Relaxed structures from a DFT study of P on Si's site at the Si core of the basal 90° Shockley partial in SiC (P63mc)

They can include metastable forms and reference structures, such as a clean host or a free molecule. Learned potentials proposed many of the starting structures, and made any amorphous part.

The defect in the dipole's cell (C448PSi447, charge +1), relaxed in r2SCAN:
896
Lattice="19.5527 -20.1928 -1.5565 17.7566 20.1928 1.5522 0 0 12.3107" pbc="T T T"
Si 8.974 -2.385 -0.185
C 8.89 -5.504 -0.063
C 17.579 -17.964 -0.014
Si 19.371 -17.343 -0.008
C 19.454 -15.446 -0.009
Si 15.94 -14.804 -0.012
Si 21.244 -14.824 -0.011
C 15.971 -12.907 -0.013
C 21.279 -12.919 -0.012
Si 14.211 -12.293 -0.002
Si 19.511 -12.289 -0.013
Si 24.853 -12.309 -0.02
C 14.234 -10.385 0.04
C 19.506 -10.395 -0.004
C 24.863 -10.397 -0.014
Si 12.416 -9.782 -0.003
Si 17.74 -9.755 -0.027
Si 23.083 -9.754 -0.012
Si 28.433 -9.76 -0.016
C 12.41 -7.917 -0.017
C 17.72 -7.872 -0.013
C 23.074 -7.844 -0.009
C 28.441 -7.83 -0.009
Si 8.88 -7.352 -0.036
Si 14.162 -7.288 -0.027
Si 19.496 -7.237 -0.011
Si 24.859 -7.197 -0.008
Si 30.235 -7.205 -0.017
C 14.134 -5.419 -0.002
C 19.434 -5.352 -0.008
C 24.828 -5.285 -0.003
C 30.26 -5.287 -0.021
Si 10.641 -4.885 -0.02
Si 5.408 -4.812 -0.022
Si 15.875 -4.749 -0.008
Si 21.203 -4.705 -0.009
Si 32.082 -4.689 -0.011
Si 26.619 -4.617 0.031
C 10.653 -3.056 -0.009
C 5.492 -2.926 -0.019
C 15.773 -2.862 0.001
C 21.084 -2.811 -0.011
C 32.163 -2.783 -0.016
Si 13.989 -2.254 0.003
Si 3.791 -2.238 0.01
Si 19.265 -2.198 -0.005
Si 24.642 -2.115 0.012
Si 30.375 -2.108 -0.029
C 13.784 -0.369 0.027
C 19.055 -0.315 -0.002
C 36.012 -0.303 -0.006
C 26.563 -2.683 0.091
C 4.056 -0.345 0.071
Si 5.933 0.244 0.122
Si 11.991 0.229 0.07
Si 27.169 0.538 0.371
Si 9.406 0.205 1.201
C 8.073 -3.028 1.362
Si 25.078 0.535 1.404
C 8.968 2.095 1.412
C 20.232 -17.979 1.533
C 22.119 -15.464 1.529
C 16.806 -15.432 1.527
Si 23.921 -14.851 1.522
Si 18.583 -14.809 1.527
C 13.324 -12.884 1.528
C 18.614 -12.901 1.527
C 23.951 -12.938 1.521
Si 16.846 -12.3 1.526
Si 22.178 -12.295 1.525
C 11.548 -10.413 1.526
C 16.798 -10.38 1.527
C 22.186 -10.393 1.527
C 27.538 -10.408 1.522
Si 9.765 -9.807 1.524
P 15.084 -9.78 1.527
Si 20.408 -9.759 1.528
Si 25.76 -9.753 1.525
C 15.065 -7.958 1.526
C 9.765 -7.943 1.511
C 20.389 -7.861 1.529
C 25.761 -7.831 1.529
Si 11.522 -7.318 1.526
Si 16.842 -7.262 1.529
Si 22.17 -7.224 1.529
Si 27.549 -7.187 1.534
C 6.257 -5.456 1.515
C 11.508 -5.463 1.529
C 16.764 -5.385 1.531
C 22.117 -5.331 1.531
C 27.556 -5.267 1.547
Si 8.028 -4.876 1.457
Si 13.239 -4.788 1.529
Si 18.527 -4.729 1.532
Si 23.893 -4.675 1.534
Si 29.385 -4.655 1.533
C 2.89 -2.871 1.541
C 13.169 -2.901 1.541
C 18.409 -2.838 1.534
C 23.774 -2.781 1.536
C 29.454 -2.758 1.533
Si 6.373 -2.357 1.526
Si 11.396 -2.31 1.526
Si 16.609 -2.217 1.541
Si 21.938 -2.174 1.533
Si 33.118 -2.174 1.527
C 21.692 -0.293 1.53
C 33.361 -0.28 1.5
Si 19.893 0.328 1.54
Si 35.163 0.335 1.524
Si 29.926 0.393 1.524
C 14.382 2.177 1.55
C 19.724 2.22 1.542
Si 5.183 2.797 1.544
Si 10.752 2.758 1.515
Si 16.153 2.822 1.545
Si 21.468 2.865 1.54
Si 31.857 2.89 1.543
C 5.248 4.698 1.535
C 10.688 4.66 1.53
C 16.067 4.712 1.542
C 21.396 4.749 1.545
C 31.921 4.781 1.543
Si 7.057 5.309 1.508
Si 12.469 5.316 1.539
Si 17.837 5.355 1.542
Si 28.424 5.456 1.548
C 7.076 7.231 1.527
C 12.443 7.227 1.54
C 17.798 7.25 1.543
C 23.119 7.282 1.547
C 28.426 7.322 1.543
Si 10.654 7.855 1.537
Si 16.013 7.87 1.543
Si 21.341 7.887 1.544
Si 26.648 7.914 1.548
C 10.657 9.773 1.541
C 16.007 9.765 1.544
C 21.33 9.765 1.542
C 26.646 9.776 1.538
Si 14.229 10.402 1.544
Si 19.558 10.396 1.543
Si 24.865 10.383 1.539
C 14.252 12.309 1.546
C 19.573 12.287 1.544
C 24.867 12.25 1.535
Si 16.041 12.93 1.546
Si 21.347 12.899 1.542
C 16.096 14.824 1.549
C 21.39 14.781 1.543
Si 17.892 15.45 1.549
Si 27.661 -2.093 1.608
C 11.156 -0.422 1.592
C 1.346 -0.316 1.551
C 16.391 -0.334 1.558
Si 3.153 0.302 1.568
Si 14.57 0.285 1.582
C 3.353 2.195 1.551
C 30.083 2.289 1.558
C 24.91 2.387 1.552
Si 26.661 2.99 1.602
C 26.665 4.847 1.574
Si 23.146 5.403 1.551
C 18.006 17.347 1.555
Si 16.257 17.994 1.552
C 28.156 -0.238 1.737
C 6.746 -0.522 1.758
C 8.278 -0.527 2.471
Si 8.808 -2.356 2.905
C 14.236 -10.387 3.014
Si 8.88 -7.338 3.046
C 8.879 -5.48 3.02
Si 10.615 -4.829 3.05
Si 24.682 -2.119 3.044
C 24.41 -0.237 3.001
C 30.82 -0.248 3.015
Si 22.553 0.36 3.049
Si 7.942 2.72 2.971
C 7.954 4.643 3.026
C 17.575 -17.963 3.066
Si 19.367 -17.342 3.069
C 19.451 -15.445 3.066
Si 15.951 -14.791 3.068
Si 21.242 -14.823 3.066
C 15.977 -12.899 3.068
C 21.278 -12.918 3.063
Si 14.214 -12.295 3.059
Si 19.51 -12.289 3.068
Si 24.855 -12.311 3.058
C 19.505 -10.395 3.06
C 24.864 -10.398 3.063
Si 12.419 -9.786 3.054
Si 17.739 -9.757 3.083
Si 23.084 -9.755 3.065
Si 28.433 -9.759 3.064
C 12.417 -7.927 3.058
C 17.719 -7.874 3.07
C 23.075 -7.845 3.068
C 28.441 -7.83 3.074
Si 14.164 -7.289 3.078
Si 19.495 -7.238 3.07
Si 24.86 -7.198 3.068
Si 30.235 -7.205 3.075
C 14.137 -5.42 3.057
C 19.433 -5.353 3.071
C 24.831 -5.289 3.069
C 30.262 -5.288 3.084
Si 5.409 -4.818 3.065
Si 15.875 -4.747 3.072
Si 21.201 -4.706 3.07
Si 32.088 -4.697 3.074
Si 26.622 -4.62 3.076
C 5.497 -2.94 3.073
C 10.576 -2.937 3.056
C 15.77 -2.858 3.077
C 21.078 -2.816 3.07
C 32.183 -2.801 3.079
C 26.571 -2.687 3.079
Si 3.786 -2.248 3.08
Si 13.98 -2.247 3.085
Si 19.263 -2.199 3.074
Si 30.413 -2.112 3.07
C 13.699 -0.368 3.139
C 3.974 -0.349 3.11
C 19.045 -0.317 3.072
C 36.002 -0.301 3.075
Si 5.767 0.241 3.146
Si 0.505 0.32 3.093
Si 17.246 0.311 3.085
Si 32.564 0.359 3.052
C 6.069 2.132 3.067
C 11.662 2.119 3.086
C 17.07 2.203 3.081
C 22.354 2.246 3.081
C 32.71 2.256 3.077
C 27.526 2.378 3.148
Si 2.488 2.83 3.093
Si 13.453 2.783 3.089
Si 18.824 2.843 3.079
Si 24.07 2.929 3.101
Si 34.486 2.867 3.076
Si 29.275 2.996 3.093
C 13.377 4.681 3.08
C 18.741 4.73 3.08
C 24.03 4.801 3.101
C 29.299 4.852 3.083
Si 9.759 5.28 3.065
Si 15.157 5.335 3.082
Si 20.5 5.374 3.082
Si 25.781 5.444 3.107
Si 31.068 5.428 3.082
C 9.757 7.209 3.075
C 15.122 7.239 3.082
C 20.463 7.262 3.082
C 25.77 7.311 3.091
Si 7.978 7.864 3.069
Si 13.333 7.861 3.081
Si 18.683 7.878 3.082
Si 23.992 7.903 3.086
Si 29.304 7.913 3.082
C 13.332 9.768 3.083
C 18.673 9.765 3.082
C 23.985 9.77 3.08
Si 11.553 10.42 3.081
Si 16.898 10.399 3.082
Si 22.21 10.39 3.081
C 11.568 12.344 3.085
C 16.919 12.298 3.084
C 22.218 12.27 3.08
Si 18.7 12.918 3.084
Si 23.989 12.869 3.073
Si 13.367 12.951 3.084
C 18.754 14.808 3.087
C 13.412 14.852 3.085
Si 20.539 15.427 3.084
Si 15.223 15.467 3.087
C 15.329 17.366 3.089
Si 18.912 17.979 3.095
Si 11.82 0.22 3.187
Si 27.875 0.564 3.443
Si 8.34 0.214 4.293
C 8.059 -3.007 4.495
Si 29.97 0.539 4.473
C 8.796 2.082 4.503
C 20.23 -17.977 4.606
Si 22.038 -17.359 4.61
C 22.118 -15.463 4.603
C 16.805 -15.434 4.607
Si 18.585 -14.812 4.608
Si 23.92 -14.849 4.596
C 13.328 -12.878 4.6
C 18.622 -12.913 4.606
C 23.951 -12.937 4.596
Si 16.86 -12.286 4.611
Si 22.178 -12.295 4.602
C 11.564 -10.41 4.596
C 16.86 -10.399 4.608
C 22.185 -10.394 4.602
C 27.537 -10.409 4.599
Si 9.774 -9.807 4.596
Si 15.1 -9.765 4.611
Si 20.406 -9.759 4.605
Si 25.76 -9.753 4.603
C 9.767 -7.946 4.583
C 15.064 -7.891 4.605
C 20.391 -7.86 4.607
C 25.76 -7.829 4.608
Si 11.524 -7.32 4.593
Si 16.827 -7.248 4.611
Si 22.172 -7.221 4.607
Si 27.545 -7.178 4.613
C 6.258 -5.463 4.597
C 11.508 -5.459 4.581
C 16.772 -5.371 4.61
C 22.124 -5.325 4.608
C 27.534 -5.243 4.625
Si 8.02 -4.867 4.556
Si 13.248 -4.801 4.603
Si 18.528 -4.723 4.611
Si 23.904 -4.668 4.607
Si 29.339 -4.605 4.609
C 2.892 -2.865 4.621
C 13.184 -2.923 4.611
C 18.41 -2.834 4.613
C 23.808 -2.766 4.599
C 29.337 -2.629 4.605
Si 11.415 -2.364 4.625
Si 6.377 -2.298 4.609
Si 16.611 -2.216 4.617
Si 21.95 -2.172 4.603
Si 33.128 -2.175 4.609
C 1.361 -0.316 4.641
C 16.405 -0.333 4.623
C 21.692 -0.293 4.58
C 33.361 -0.281 4.607
Si 14.595 0.287 4.64
Si 19.891 0.328 4.601
Si 35.16 0.335 4.617
Si 25.118 0.387 4.6
C 3.368 2.189 4.634
C 14.397 2.179 4.623
C 19.719 2.219 4.616
C 24.957 2.285 4.633
C 30.141 2.392 4.622
Si 10.683 2.685 4.598
Si 5.203 2.782 4.628
Si 16.161 2.825 4.621
Si 21.461 2.865 4.617
Si 31.891 2.933 4.618
C 10.655 4.62 4.61
C 5.255 4.688 4.615
C 16.072 4.713 4.619
C 21.393 4.75 4.621
C 26.663 4.834 4.649
C 31.941 4.81 4.618
Si 7.064 5.295 4.588
Si 12.452 5.296 4.616
Si 17.84 5.356 4.62
Si 23.139 5.416 4.627
Si 28.424 5.445 4.632
C 7.079 7.223 4.604
C 12.435 7.216 4.618
C 17.799 7.251 4.621
C 23.115 7.29 4.624
C 28.426 7.316 4.623
Si 10.652 7.855 4.614
Si 16.014 7.871 4.62
Si 21.338 7.89 4.622
Si 26.648 7.912 4.627
C 10.657 9.774 4.619
C 16.007 9.765 4.621
C 21.328 9.767 4.62
C 26.645 9.773 4.616
Si 14.23 10.405 4.621
Si 19.557 10.396 4.621
Si 24.866 10.385 4.617
C 14.251 12.312 4.623
C 19.572 12.286 4.622
C 24.868 12.254 4.612
Si 16.041 12.93 4.623
Si 21.346 12.898 4.62
C 16.096 14.825 4.625
C 21.389 14.779 4.621
Si 17.892 15.451 4.626
C 18.005 17.35 4.632
Si 16.254 17.994 4.63
Si 27.38 -2.064 4.674
C 6.595 -0.402 4.688
Si 3.181 0.298 4.667
Si 26.668 2.972 4.676
C 11.026 -0.535 4.835
C 26.893 -0.232 4.799
C 9.484 -0.555 5.512
Si 8.974 -2.385 5.97
C 17.58 -17.964 6.142
Si 19.371 -17.344 6.146
C 19.455 -15.448 6.145
Si 15.94 -14.798 6.145
Si 21.245 -14.825 6.144
C 15.971 -12.904 6.144
C 21.283 -12.921 6.142
Si 14.209 -12.277 6.144
Si 19.515 -12.289 6.145
Si 24.853 -12.309 6.135
C 14.206 -10.401 6.133
C 19.519 -10.396 6.144
C 24.862 -10.398 6.14
Si 12.43 -9.788 6.141
Si 17.747 -9.764 6.149
Si 23.083 -9.755 6.143
Si 28.432 -9.76 6.14
C 12.413 -7.916 6.136
C 17.72 -7.873 6.145
C 23.074 -7.844 6.146
C 28.441 -7.831 6.147
Si 8.881 -7.352 6.121
Si 14.169 -7.279 6.148
Si 19.492 -7.238 6.147
Si 24.859 -7.197 6.147
Si 30.235 -7.205 6.139
C 8.891 -5.505 6.092
C 14.131 -5.407 6.146
C 19.436 -5.351 6.148
C 30.26 -5.288 6.135
Si 10.643 -4.886 6.136
Si 5.408 -4.812 6.134
Si 21.203 -4.704 6.147
Si 32.082 -4.689 6.144
C 10.654 -3.056 6.146
C 5.492 -2.926 6.136
C 21.085 -2.811 6.144
C 32.163 -2.783 6.139
Si 19.266 -2.196 6.15
Si 30.375 -2.108 6.127
C 24.233 -0.261 6.104
C 36.012 -0.303 6.15
C 30.642 -0.215 6.08
Si 22.489 0.351 6.129
Si 32.497 0.37 6.125
C 11.689 2.12 6.141
Si 7.953 2.724 6.09
C 7.958 4.646 6.125
Si 9.759 5.284 6.144
Si 7.978 7.864 6.146
C 24.828 -5.285 6.152
Si 15.875 -4.745 6.15
Si 26.619 -4.617 6.186
C 15.774 -2.858 6.156
C 26.563 -2.683 6.247
Si 13.989 -2.254 6.158
Si 3.791 -2.238 6.166
Si 24.642 -2.115 6.167
C 13.784 -0.368 6.182
C 4.056 -0.345 6.226
C 19.055 -0.313 6.152
Si 11.99 0.229 6.226
Si 0.5 0.322 6.167
Si 17.241 0.311 6.165
C 6.099 2.141 6.183
C 17.067 2.203 6.162
C 22.345 2.246 6.152
C 32.699 2.258 6.156
C 27.515 2.356 6.227
Si 13.465 2.795 6.153
Si 18.824 2.841 6.159
Si 24.064 2.933 6.155
Si 29.268 2.947 6.176
Si 34.482 2.864 6.159
C 13.382 4.688 6.155
C 18.741 4.728 6.159
C 24.028 4.803 6.159
C 29.295 4.824 6.168
Si 15.16 5.339 6.156
Si 20.5 5.372 6.161
Si 25.781 5.442 6.181
Si 31.064 5.425 6.158
C 9.758 7.211 6.152
C 15.123 7.24 6.158
C 20.463 7.261 6.161
C 25.77 7.31 6.168
Si 13.334 7.86 6.156
Si 18.683 7.878 6.16
Si 23.993 7.902 6.163
Si 29.31 7.918 6.157
C 13.333 9.765 6.158
C 18.673 9.765 6.16
C 23.985 9.769 6.157
Si 11.555 10.415 6.159
Si 16.898 10.399 6.16
Si 22.211 10.39 6.159
C 11.574 12.333 6.163
C 16.919 12.298 6.162
C 22.218 12.269 6.158
Si 13.369 12.949 6.164
Si 18.7 12.919 6.162
Si 23.99 12.866 6.153
C 13.418 14.849 6.167
C 18.754 14.809 6.164
Si 20.539 15.43 6.163
Si 15.225 15.466 6.166
C 15.335 17.365 6.169
Si 18.914 17.98 6.175
Si 5.933 0.244 6.277
Si 27.169 0.538 6.526
Si 9.406 0.205 7.357
C 8.073 -3.028 7.517
Si 8.029 -4.876 7.612
Si 25.078 0.535 7.559
C 8.968 2.095 7.568
C 20.232 -17.979 7.688
C 22.119 -15.465 7.684
C 16.807 -15.432 7.682
Si 23.921 -14.851 7.677
Si 18.586 -14.81 7.682
C 13.328 -12.879 7.683
C 18.623 -12.912 7.682
C 23.952 -12.938 7.677
Si 16.86 -12.284 7.682
Si 22.18 -12.296 7.681
C 11.554 -10.409 7.682
C 16.859 -10.399 7.682
C 22.189 -10.394 7.682
C 27.538 -10.408 7.678
Si 9.774 -9.807 7.679
Si 15.088 -9.774 7.682
Si 20.411 -9.761 7.683
Si 25.759 -9.754 7.68
C 9.766 -7.943 7.666
C 15.064 -7.894 7.681
C 20.39 -7.862 7.685
C 25.761 -7.831 7.685
Si 11.527 -7.323 7.681
Si 16.825 -7.253 7.684
Si 22.169 -7.224 7.685
Si 27.549 -7.187 7.69
C 6.258 -5.457 7.671
C 11.51 -5.464 7.684
C 16.773 -5.371 7.687
C 22.118 -5.33 7.687
C 27.556 -5.267 7.702
Si 13.241 -4.785 7.684
Si 18.528 -4.723 7.687
Si 23.893 -4.675 7.689
Si 29.385 -4.655 7.688
C 2.89 -2.871 7.697
C 13.168 -2.897 7.697
C 18.412 -2.833 7.689
C 23.775 -2.781 7.691
C 29.454 -2.758 7.689
Si 6.373 -2.358 7.681
Si 11.396 -2.309 7.681
Si 16.611 -2.215 7.697
Si 21.939 -2.174 7.688
Si 33.118 -2.174 7.683
C 11.156 -0.422 7.747
C 1.346 -0.316 7.706
C 16.391 -0.332 7.713
C 21.692 -0.293 7.686
C 33.361 -0.279 7.656
Si 3.153 0.302 7.723
Si 14.57 0.284 7.738
Si 19.893 0.329 7.695
Si 35.163 0.335 7.68
Si 29.926 0.394 7.68
C 3.353 2.195 7.706
C 14.381 2.176 7.705
C 19.724 2.22 7.697
C 30.083 2.29 7.714
C 24.911 2.387 7.707
Si 5.183 2.797 7.699
Si 10.752 2.758 7.67
Si 16.153 2.822 7.701
Si 21.468 2.865 7.695
Si 31.857 2.894 7.699
C 5.248 4.698 7.69
C 10.688 4.66 7.686
C 16.067 4.712 7.697
C 21.396 4.749 7.7
C 26.666 4.848 7.729
C 31.921 4.784 7.697
Si 7.057 5.309 7.663
Si 12.469 5.316 7.694
Si 17.837 5.355 7.698
Si 23.146 5.403 7.706
Si 28.426 5.458 7.704
C 7.076 7.231 7.682
C 12.443 7.227 7.696
C 17.798 7.25 7.698
C 23.12 7.283 7.703
C 28.43 7.324 7.697
Si 10.654 7.855 7.693
Si 16.012 7.87 7.698
Si 21.341 7.887 7.7
Si 26.651 7.915 7.703
C 10.657 9.773 7.697
C 16.007 9.765 7.699
C 21.33 9.765 7.698
C 26.651 9.776 7.692
Si 14.229 10.402 7.699
Si 19.558 10.396 7.699
Si 24.869 10.383 7.694
C 14.252 12.309 7.702
C 19.573 12.287 7.7
C 24.868 12.25 7.69
Si 16.041 12.93 7.702
Si 21.347 12.899 7.697
C 16.096 14.824 7.704
C 21.39 14.781 7.698
Si 17.892 15.45 7.705
C 18.006 17.347 7.711
Si 16.257 17.994 7.707
Si 27.661 -2.092 7.763
Si 26.662 2.991 7.758
C 6.746 -0.522 7.913
C 28.156 -0.238 7.893
C 8.278 -0.527 8.627
Si 8.808 -2.356 9.061
Si 7.942 2.72 9.127
C 17.575 -17.964 9.221
Si 19.367 -17.343 9.224
C 19.452 -15.447 9.222
Si 15.95 -14.785 9.222
Si 21.242 -14.823 9.221
C 15.978 -12.897 9.222
C 21.281 -12.92 9.22
Si 14.212 -12.279 9.223
Si 19.513 -12.289 9.22
Si 24.855 -12.311 9.213
C 14.208 -10.404 9.232
C 19.518 -10.396 9.223
C 24.864 -10.399 9.22
Si 12.432 -9.792 9.22
Si 17.746 -9.765 9.217
Si 23.083 -9.756 9.222
Si 28.432 -9.759 9.22
C 12.419 -7.926 9.215
C 17.719 -7.874 9.223
C 23.075 -7.845 9.223
C 28.441 -7.83 9.229
Si 8.881 -7.339 9.2
Si 14.171 -7.28 9.214
Si 19.491 -7.239 9.223
Si 24.859 -7.199 9.224
Si 30.235 -7.205 9.231
C 8.88 -5.48 9.175
C 14.134 -5.408 9.22
C 19.434 -5.352 9.226
C 24.831 -5.289 9.225
C 30.262 -5.288 9.239
Si 5.409 -4.818 9.22
Si 10.617 -4.83 9.204
Si 15.874 -4.743 9.224
Si 21.201 -4.706 9.225
Si 32.088 -4.697 9.23
Si 26.622 -4.62 9.231
C 5.497 -2.94 9.228
C 10.576 -2.937 9.211
C 15.771 -2.854 9.233
C 21.079 -2.816 9.226
C 32.183 -2.801 9.234
C 26.571 -2.687 9.234
Si 3.786 -2.248 9.236
Si 13.98 -2.248 9.241
Si 19.264 -2.198 9.229
Si 24.682 -2.119 9.2
Si 30.413 -2.112 9.225
C 19.045 -0.316 9.228
C 36.002 -0.301 9.231
C 24.409 -0.237 9.156
C 30.82 -0.247 9.17
Si 0.505 0.32 9.249
Si 17.246 0.312 9.241
Si 22.553 0.36 9.204
Si 32.564 0.36 9.207
C 6.069 2.132 9.222
C 11.662 2.119 9.241
C 17.07 2.203 9.237
C 22.354 2.247 9.237
C 32.71 2.258 9.232
Si 2.488 2.83 9.248
Si 13.453 2.783 9.245
Si 18.824 2.843 9.234
Si 34.486 2.869 9.232
Si 29.276 2.999 9.248
C 7.954 4.643 9.181
C 13.377 4.681 9.236
C 18.741 4.73 9.236
C 29.301 4.854 9.238
Si 9.759 5.28 9.22
Si 15.157 5.335 9.237
Si 20.5 5.374 9.238
Si 31.07 5.436 9.237
C 9.757 7.209 9.23
C 15.122 7.239 9.237
C 20.463 7.262 9.238
C 25.773 7.312 9.246
Si 7.977 7.864 9.225
Si 13.333 7.861 9.237
Si 18.683 7.878 9.237
Si 23.994 7.903 9.241
Si 29.311 7.919 9.237
C 13.332 9.768 9.238
C 18.673 9.765 9.237
C 23.988 9.77 9.235
Si 11.553 10.42 9.236
Si 16.898 10.399 9.238
Si 22.212 10.39 9.236
C 11.568 12.344 9.24
C 16.919 12.298 9.24
C 22.218 12.27 9.235
Si 18.7 12.918 9.239
Si 23.99 12.868 9.229
Si 13.367 12.951 9.239
C 18.754 14.808 9.242
C 13.412 14.852 9.241
Si 20.539 15.427 9.24
Si 15.223 15.467 9.243
C 15.329 17.366 9.244
Si 18.912 17.979 9.25
C 13.699 -0.368 9.296
C 3.974 -0.349 9.265
Si 5.767 0.241 9.301
Si 11.82 0.22 9.342
C 27.527 2.378 9.304
Si 24.07 2.929 9.257
C 24.031 4.801 9.256
Si 25.782 5.444 9.262
Si 27.876 0.565 9.599
Si 8.34 0.215 10.448
Si 29.97 0.54 10.628
C 9.767 -7.946 10.74
Si 11.523 -7.32 10.741
C 11.508 -5.459 10.738
Si 8.02 -4.867 10.711
C 8.059 -3.007 10.651
C 21.692 -0.293 10.735
C 8.796 2.082 10.658
Si 7.064 5.295 10.743
C 20.23 -17.977 10.763
Si 22.038 -17.359 10.766
C 22.118 -15.463 10.759
C 16.805 -15.434 10.761
Si 18.585 -14.812 10.761
Si 23.92 -14.849 10.752
C 13.328 -12.878 10.769
C 18.622 -12.913 10.761
C 23.951 -12.937 10.753
Si 16.86 -12.287 10.758
Si 22.178 -12.295 10.758
C 11.564 -10.41 10.765
C 16.86 -10.399 10.76
C 22.185 -10.394 10.762
C 27.537 -10.409 10.755
Si 9.774 -9.807 10.757
Si 15.1 -9.765 10.754
Si 20.406 -9.759 10.761
Si 25.76 -9.753 10.758
C 15.064 -7.891 10.758
C 20.391 -7.86 10.762
C 25.76 -7.829 10.763
Si 16.827 -7.248 10.757
Si 22.172 -7.221 10.762
Si 27.545 -7.178 10.768
C 6.258 -5.463 10.752
C 16.772 -5.371 10.764
C 22.124 -5.325 10.764
C 27.534 -5.243 10.781
Si 13.248 -4.801 10.759
Si 18.528 -4.723 10.764
Si 23.904 -4.668 10.762
Si 29.339 -4.604 10.765
C 2.892 -2.865 10.776
C 13.184 -2.923 10.77
C 18.41 -2.834 10.768
C 23.808 -2.766 10.754
C 29.337 -2.629 10.761
Si 11.415 -2.364 10.782
Si 6.377 -2.298 10.764
Si 16.611 -2.216 10.772
Si 21.95 -2.172 10.758
Si 33.128 -2.175 10.764
Si 27.38 -2.064 10.829
C 6.595 -0.402 10.843
C 1.361 -0.316 10.796
C 16.405 -0.333 10.779
C 33.361 -0.281 10.762
Si 3.181 0.298 10.822
Si 14.595 0.287 10.796
Si 19.891 0.328 10.757
Si 35.16 0.336 10.772
Si 25.118 0.387 10.755
C 3.368 2.189 10.79
C 14.397 2.179 10.778
C 19.719 2.219 10.772
C 24.958 2.286 10.788
C 30.141 2.393 10.777
Si 10.683 2.685 10.754
Si 5.203 2.782 10.783
Si 16.161 2.825 10.776
Si 21.461 2.865 10.773
Si 31.891 2.936 10.773
Si 26.668 2.973 10.831
C 10.655 4.62 10.765
C 5.255 4.688 10.771
C 16.072 4.713 10.775
C 21.393 4.75 10.776
C 26.664 4.835 10.805
C 31.94 4.813 10.775
Si 12.452 5.296 10.771
Si 17.84 5.356 10.775
Si 23.14 5.416 10.782
Si 28.425 5.447 10.787
C 7.079 7.223 10.76
C 12.435 7.216 10.773
C 17.799 7.251 10.776
C 23.116 7.29 10.779
C 28.43 7.318 10.78
Si 10.652 7.855 10.77
Si 16.014 7.871 10.775
Si 21.339 7.89 10.777
Si 26.652 7.913 10.782
C 10.657 9.773 10.774
C 16.007 9.765 10.776
C 21.329 9.767 10.775
C 26.651 9.774 10.773
Si 14.23 10.405 10.776
Si 19.557 10.396 10.776
Si 24.87 10.385 10.773
C 14.251 12.312 10.778
C 19.572 12.286 10.777
C 24.869 12.254 10.767
Si 16.041 12.931 10.778
Si 21.346 12.898 10.775
C 16.096 14.826 10.781
C 21.389 14.779 10.777
Si 17.892 15.451 10.782
C 18.005 17.35 10.788
Si 16.254 17.994 10.785
C 11.026 -0.535 10.991
C 26.893 -0.231 10.954
C 9.484 -0.555 11.667
C 30.642 -0.215 12.235
Si 7.953 2.724 12.246
C 24.233 -0.261 12.259
Si 0.5 0.322 12.323
Si 17.241 0.311 12.321
Si 22.489 0.351 12.285
Si 32.497 0.37 12.28
C 6.099 2.141 12.339
C 11.689 2.12 12.297
C 17.067 2.202 12.318
C 22.345 2.246 12.307
C 32.699 2.258 12.31
Si 13.465 2.795 12.308
Si 18.824 2.841 12.314
Si 24.064 2.934 12.31
Si 29.268 2.947 12.331
Si 34.482 2.864 12.313
C 7.958 4.646 12.281
C 13.382 4.688 12.311
C 18.741 4.728 12.315
C 24.028 4.803 12.314
C 29.295 4.824 12.324
Si 9.759 5.284 12.3
Si 15.16 5.339 12.312
Si 20.5 5.372 12.316
Si 25.781 5.442 12.336
Si 31.064 5.425 12.317
C 9.758 7.211 12.307
C 15.123 7.24 12.313
C 20.463 7.261 12.316
C 25.77 7.31 12.322
Si 7.978 7.864 12.302
Si 13.334 7.86 12.311
Si 18.683 7.878 12.315
Si 23.993 7.902 12.318
Si 29.31 7.918 12.317
C 13.333 9.765 12.313
C 18.673 9.765 12.315
C 23.985 9.769 12.312
Si 11.555 10.415 12.314
Si 16.898 10.399 12.315
Si 22.211 10.39 12.313
C 11.574 12.333 12.318
C 16.919 12.298 12.317
C 22.218 12.269 12.313
Si 13.369 12.949 12.319
Si 18.7 12.919 12.317
Si 23.99 12.866 12.308
C 13.418 14.849 12.323
C 18.754 14.809 12.319
Si 20.539 15.43 12.318
Si 15.225 15.466 12.321
C 15.335 17.365 12.325
Si 18.914 17.98 12.33
C 27.515 2.356 12.383
